Relaxed structures from a DFT study of amorphous CaSi2; melt-quenched

They can include metastable forms, forms that only their symmetry keeps from distorting, and reference structures, such as a clean host or a free molecule. Many lattices were held, and may come from another functional. Learned potentials proposed many of the starting structures, and made any amorphous part.

A cell of the glass (47 Ca and 94 Si atoms), relaxed in PBEsol with its volume free:
141
Lattice="14.4696 0 0 0 14.4696 0 0 0 14.4696" pbc="T T T"
Si 1.599 8.623 0.301
Ca 3.997 2.527 0.481
Si 6.879 2.587 0.602
Si 10.758 12.801 0.634
Ca 14.27 3.169 0.727
Ca 4.148 7.011 0.652
Ca 3.829 11.204 0.683
Si 6.727 9.623 0.78
Ca 13.55 11.874 0.751
Si 14.332 0.256 0.879
Si 1.925 13.452 0.875
Ca 9.915 6.517 1.094
Si 5.727 13.786 1.052
Ca 8.667 0.273 1.229
Si 11.124 2.117 1.24
Si 10.728 10.39 1.166
Si 1.054 6.462 1.318
Si 6.996 5.604 1.51
Ca 13.264 8.644 1.845
Si 1.768 1.275 1.95
Si 11.894 4.234 2.022
Si 6.796 11.797 1.967
Si 12.233 14.432 2.041
Si 9.203 11.945 2.231
Si 6.572 7.806 2.365
Si 5.911 1.421 2.455
Ca 8.834 3.416 2.623
Si 1.85 9.311 2.561
Ca 2.477 4.197 2.849
Si 5.463 4.719 3.179
Si 2.236 7.112 3.411
Ca 3.98 13.885 3.371
Si 14.458 10.769 3.476
Ca 9.049 9.343 3.608
Si 2.371 11.42 3.594
Si 4.648 6.96 3.682
Si 11.289 7.376 3.683
Ca 0.305 13.616 3.674
Si 10.815 5.066 3.905
Ca 13.809 5.776 3.958
Ca 5.066 10.017 4.024
Si 9.511 0.873 4.105
Ca 12.305 2.243 4.151
Si 1.939 1.49 4.293
Ca 11.218 12.671 4.259
Si 7.162 1.428 4.476
Ca 7.604 12.826 4.67
Si 6.971 3.794 4.8
Si 0.738 3.501 5.044
Ca 7.144 6.711 5.13
Ca 4.393 2.58 5.386
Si 9.984 6.802 5.631
Ca 1.222 8.892 5.598
Si 13.602 11.253 5.673
Si 0.039 1.232 5.833
Si 2.927 11.3 5.94
Si 4.961 12.495 5.922
Si 4.043 7.853 5.955
Si 7.306 9.853 5.958
Ca 9.545 3.536 6.106
Si 9.502 10.962 6.199
Si 9.874 0.225 6.332
Ca 12.105 8.814 6.348
Ca 2.186 5.659 6.633
Si 14.02 13.385 6.611
Ca 2.443 14.129 6.798
Si 12.191 0.615 6.914
Si 13.741 6.27 6.9
Si 9.218 8.656 6.877
Si 1.795 2.53 6.982
Si 6.367 4.211 7.04
Si 11.442 5.763 7.146
Si 5.124 6.211 7.413
Si 5.905 8.524 7.404
Ca 6.654 0.898 7.505
Si 8.708 12.841 7.529
Ca 13.358 3.4 7.757
Si 6.346 12.355 7.845
Ca 11.752 12.199 8.077
Si 0.007 8.004 8.302
Ca 0.82 10.873 8.328
Si 2.413 8.137 8.535
Ca 8.028 6.532 8.612
Si 7.951 3.531 8.656
Si 10.516 4.359 8.832
Ca 4.142 10.706 8.758
Ca 9.844 1.312 8.929
Si 1.81 3.853 8.924
Si 10.567 8.852 9.022
Ca 7.933 10.193 9.018
Si 14.455 13.512 8.988
Si 3.91 0.559 9.148
Si 12.809 0.767 9.336
Si 12.874 9.578 9.43
Si 2.272 13.309 9.624
Si 5.636 8.202 9.791
Si 9.484 12.762 9.824
Si 3.604 2.739 9.947
Ca 12.355 6.617 9.889
Si 5.533 13.406 9.857
Ca 3.997 5.666 10.061
Si 1.051 7.094 10.29
Si 7.705 14.12 10.353
Si 0.271 4.808 10.462
Ca 0.977 1.411 10.66
Si 7.224 4.538 10.689
Si 10.447 10.701 10.666
Si 11.314 14.056 10.818
Si 9.487 5.275 10.861
Si 9.706 7.695 10.924
Ca 6.131 1.984 11.082
Ca 12.204 3.406 11.293
Si 14.074 8.709 11.318
Si 2.563 11.665 11.28
Si 6.193 9.909 11.413
Ca 13.528 11.913 11.41
Si 10.14 1.46 11.732
Si 4.95 11.926 11.677
Ca 2.814 8.853 11.896
Si 8.668 9.608 11.958
Si 3.122 2.9 12.238
Ca 7.025 6.973 12.321
Si 0.854 3.694 12.522
Si 8.341 0.204 12.557
Si 10.855 6.017 12.669
Ca 3.54 14.247 12.703
Si 4.059 5.003 12.949
Ca 11.501 9.011 12.919
Ca 8.909 3.518 13.234
Ca 13.996 6.321 13.162
Si 0.539 13.946 13.182
Si 1.479 11.647 13.408
Ca 12.1 0.41 13.51
Si 5.289 9.15 13.453
Si 14.36 9.668 13.458
Ca 7.453 12.037 13.466
Si 6.32 0.732 13.683
Si 6.171 4.592 13.982
Si 11.706 4.106 14.148
Si 2.095 4.811 14.348
Si 8.914 9.303 14.352

A cell of the glass (47 Ca and 94 Si atoms), relaxed in PBEsol with its volume free:
141
Lattice="14.4897 0 0 0 14.4897 0 0 0 14.4897" pbc="T T T"
Si 5.016 6.704 0.214
Ca 2.003 11.701 0.168
Si 7.186 12.102 0.328
Si 6.897 1.689 0.471
Si 8.844 4.76 0.547
Ca 12.469 10.953 0.5
Si 11.441 7.954 0.612
Si 12.748 2.081 0.703
Si 9.378 9.115 0.819
Si 5.042 10.906 0.754
Si 9.515 11.472 0.974
Si 0.625 2.395 1.077
Si 0.57 9.303 1.352
Ca 5.684 4.152 1.457
Si 2.414 7.782 1.545
Si 4.773 8.653 1.546
Ca 4.904 13.732 1.591
Si 1.991 0.501 1.693
Ca 2.466 4.859 1.731
Ca 11.42 5.113 1.923
Ca 13.593 14.085 2.047
Ca 8.671 14.197 2.01
Si 3.796 1.946 2.311
Si 13.153 8.132 2.254
Si 11.095 1.529 2.4
Ca 7.485 7.323 2.391
Si 7.666 2.256 2.612
Si 14.139 3.994 2.59
Si 0.268 11.34 2.644
Si 0.075 6.288 2.688
Si 8.112 4.561 2.807
Si 10.784 12.512 2.816
Ca 7.094 10.663 2.928
Si 1.927 13.047 3.017
Ca 2.947 10.298 3.483
Ca 10.642 9.128 3.648
Si 5.822 1.265 3.668
Si 12.459 2.809 3.787
Si 12.662 11.598 3.774
Si 2.087 7.181 3.892
Si 4.741 8.041 3.854
Si 3.997 3.609 3.975
Si 6.472 13.317 4.114
Si 9.519 5.841 4.177
Ca 1.192 2.164 4.414
Ca 9.313 2.662 4.907
Si 11.549 4.943 4.856
Ca 5.996 5.418 4.853
Ca 14.31 9.044 4.872
Ca 11.786 0.038 5.238
Si 2.788 5.188 5.18
Ca 3.849 14.089 5.159
Ca 9.239 12.244 5.424
Ca 0.31 12.654 5.404
Si 6.336 8.178 5.525
Si 8.239 9.588 5.512
Ca 14.284 5.563 5.574
Si 5.201 2.498 5.673
Si 11.811 7.187 5.656
Si 8.493 7.203 5.812
Si 12.122 10.808 6.019
Si 11.989 2.98 6.114
Si 2.231 10.743 6.411
Si 6.721 13.515 6.425
Ca 3.251 7.865 6.634
Ca 5.468 10.663 6.557
Si 1.549 0.309 6.77
Si 8.687 0.322 6.938
Si 3.134 2.056 6.933
Si 1.612 3.882 6.957
Si 6.659 3.884 7.132
Si 13.966 2.838 7.397
Ca 10.026 5.171 7.37
Si 13.856 0.436 7.637
Ca 10.161 8.789 7.641
Si 2.637 12.788 7.64
Si 8.485 2.578 7.746
Si 0.461 7.763 7.701
Si 13.158 9.415 7.661
Si 11.284 12.279 7.703
Si 12.653 6.999 7.855
Si 4.96 13.069 7.975
Ca 5.696 1.375 8.343
Ca 6.763 7.013 8.379
Si 1.651 9.75 8.509
Ca 3.93 4.396 8.576
Ca 11.217 1.712 8.673
Ca 14.343 12.086 8.789
Ca 8.382 12.202 8.852
Si 8.313 0.755 9.288
Si 11.757 10.546 9.288
Ca 2.042 1.182 9.539
Si 3.718 9.243 9.55
Si 6.074 9.858 9.474
Ca 14.173 4.849 9.598
Si 4.04 6.967 9.874
Si 10.889 4.496 10.049
Si 9.297 6.409 10.012
Si 11.685 6.769 10.024
Si 13.663 0.379 10.111
Si 5.9 13.456 10.062
Ca 13.955 8.777 10.536
Ca 7.99 3.527 10.574
Ca 3.022 11.986 10.58
Si 4.746 2.593 10.891
Si 2.142 5.97 11.047
Si 5.773 8.141 11.122
Si 4.32 0.264 11.177
Si 2.507 3.587 11.213
Si 9.53 0.619 11.26
Si 5.981 11.421 11.261
Ca 12.242 12.538 11.394
Si 0.781 13.762 11.397
Si 11.849 1.059 11.575
Ca 9.916 9.429 11.592
Si 12.108 3.41 11.709
Si 7.754 6.91 11.723
Si 9.477 12.724 11.669
Ca 5.087 5.287 12.086
Si 0.331 11.376 12.123
Ca 0.232 2.272 12.591
Si 7.864 11.421 12.644
Ca 3.134 8.275 12.739
Ca 7.068 14.354 12.743
Ca 10.563 5.985 12.915
Si 4.322 11.086 12.981
Si 12.401 8.716 13.079
Si 2.353 4.875 13.23
Si 4.027 13.547 13.237
Si 0.224 9.336 13.415
Si 7.347 3.573 13.516
Si 14.29 13.277 13.562
Si 12.249 0.039 13.745
Si 1.894 0.054 13.747
Ca 6.795 9.027 13.73
Ca 3.912 2.142 13.759
Ca 9.947 2.172 13.95
Si 12.621 4.045 13.892
Si 10.206 13.225 13.892
Si 7.244 6.078 13.955
Ca 14.415 6.46 14.134

A cell of the glass (47 Ca and 94 Si atoms), relaxed in PBEsol with its volume free:
141
Lattice="14.4925 0 0 0 14.4925 0 0 0 14.4925" pbc="T T T"
Si 4.965 9.338 0.069
Ca 9.637 10.492 0.189
Si 1.357 0.296 0.285
Si 8.387 3.645 0.288
Si 13.081 3.564 0.373
Ca 4.222 12.464 0.503
Ca 1.591 3.436 0.565
Si 7.69 5.923 0.648
Si 9.384 13.613 0.609
Si 3.537 1.265 0.982
Si 9.531 7.503 0.973
Si 0.025 11.072 1.02
Si 11.974 13.187 1.097
Ca 2.257 9.033 1.186
Si 7.454 12.32 1.181
Si 2.768 5.925 1.518
Si 0.459 6.431 1.572
Si 0.081 13.359 1.641
Si 12.252 10.856 1.76
Ca 7.566 1.119 1.879
Ca 13.303 1.392 2.165
Si 6.851 4.248 2.211
Ca 5.303 6.913 2.165
Ca 12.226 7.771 2.163
Si 10.602 0.242 2.333
Si 1.853 11.848 2.363
Si 13.858 4.507 2.542
Ca 9.708 4.794 2.657
Ca 6.408 10.04 2.679
Si 4.645 0.335 2.871
Si 9.572 9.216 2.894
Si 6.016 12.923 2.939
Ca 4.347 3.22 3.499
Ca 9.323 12.349 3.54
Si 0.456 8.058 3.563
Ca 1.892 0.157 3.726
Si 1.12 3.264 3.669
Si 2.653 6.927 3.721
Si 3.659 9.124 3.808
Si 11.616 10.088 4.004
Si 1.446 10.256 4.039
Si 7.765 3.108 4.146
Si 12.06 4.306 4.149
Si 9.347 7.267 4.201
Ca 13.112 12.883 4.179
Ca 10.253 1.474 4.914
Si 14.232 1.689 4.938
Si 11.516 6.549 4.935
Ca 3.873 11.944 4.887
Si 6.867 12.108 5.037
Si 13.093 8.415 5.062
Si 3.984 5.694 5.243
Ca 6.203 0.486 5.276
Ca 14.361 5.542 5.503
Ca 6.916 6.138 5.524
Si 5.235 8.865 5.55
Si 2.318 4.043 5.61
Ca 8.18 9.626 5.577
Si 1.092 11.932 5.801
Si 10.671 11.251 5.926
Si 12.601 3.021 6.023
Si 6.662 3.308 6.23
Si 1.672 1.884 6.383
Ca 1.859 8.562 6.371
Si 11.278 13.491 6.362
Si 9.866 7.58 6.54
Si 3.344 0.273 6.684
Ca 9.973 4.572 6.739
Si 5.869 10.801 6.847
Si 4.319 7.224 7.015
Si 8.171 1.66 7.184
Si 4.718 2.249 7.239
Ca 13.252 11.042 7.288
Ca 8.382 12.919 7.392
Ca 13.509 0.689 7.661
Si 10.338 9.649 7.662
Si 1.301 4.007 7.779
Si 10.409 1.916 7.935
Ca 12.528 7.553 7.864
Si 1.936 11.083 7.947
Si 13.448 3.8 8.042
Si 8.402 6.664 8.127
Si 1.074 13.315 8.345
Si 6.308 0.969 8.445
Si 6.154 7.263 8.383
Si 10.919 14.23 8.602
Ca 4.447 12.758 8.657
Si 0.684 6.916 8.781
Ca 6.945 4.151 9.059
Si 0.561 9.326 9.084
Si 11.929 5.122 9.238
Ca 2.439 1.711 9.262
Ca 7.76 9.585 9.287
Si 10.117 3.629 9.518
Ca 3.338 5.543 9.462
Si 13.514 12.584 9.724
Ca 4.281 9.308 9.895
Si 11.11 9.097 9.95
Si 7.507 12.557 10.225
Si 13.183 10.25 10.331
Ca 8.806 0.988 10.392
Si 5.935 14.401 10.484
Ca 10.531 12.045 10.617
Si 0.473 14.4 10.621
Si 12.387 14.476 10.552
Ca 9.598 6.39 10.711
Si 5.972 6.899 10.677
Si 1.756 7.969 10.698
Ca 1.569 11.532 10.835
Si 4.594 3.002 10.917
Ca 12.835 2.898 10.985
Ca 13.293 6.964 11.155
Si 0.92 4.637 11.349
Si 6.379 10.937 11.611
Si 9.491 9.554 11.73
Si 5.875 4.87 11.809
Si 4.285 12.008 11.775
Si 9.923 3.397 11.855
Si 1.082 2.33 11.978
Si 6.072 1.617 12.194
Ca 3.292 0.341 12.343
Si 2.943 3.838 12.44
Si 7.656 3.394 12.484
Ca 3.662 6.904 12.941
Si 0.932 8.28 12.989
Si 3.349 10.169 12.98
Ca 7.357 13.447 12.975
Ca 7.235 8.014 13.053
Ca 13.798 13.219 13.106
Si 13.962 4.982 13.235
Si 10.331 7.915 13.201
Ca 12.661 9.834 13.262
Si 1.023 10.6 13.435
Si 10.839 12.91 13.383
Si 14.11 1.621 13.738
Ca 10.981 5.271 13.88
Ca 10.887 1.475 13.976
Si 6.806 10.703 14.015
Si 13.68 7.124 14.159
Si 5.511 0.657 14.329
Ca 5.141 3.682 14.378
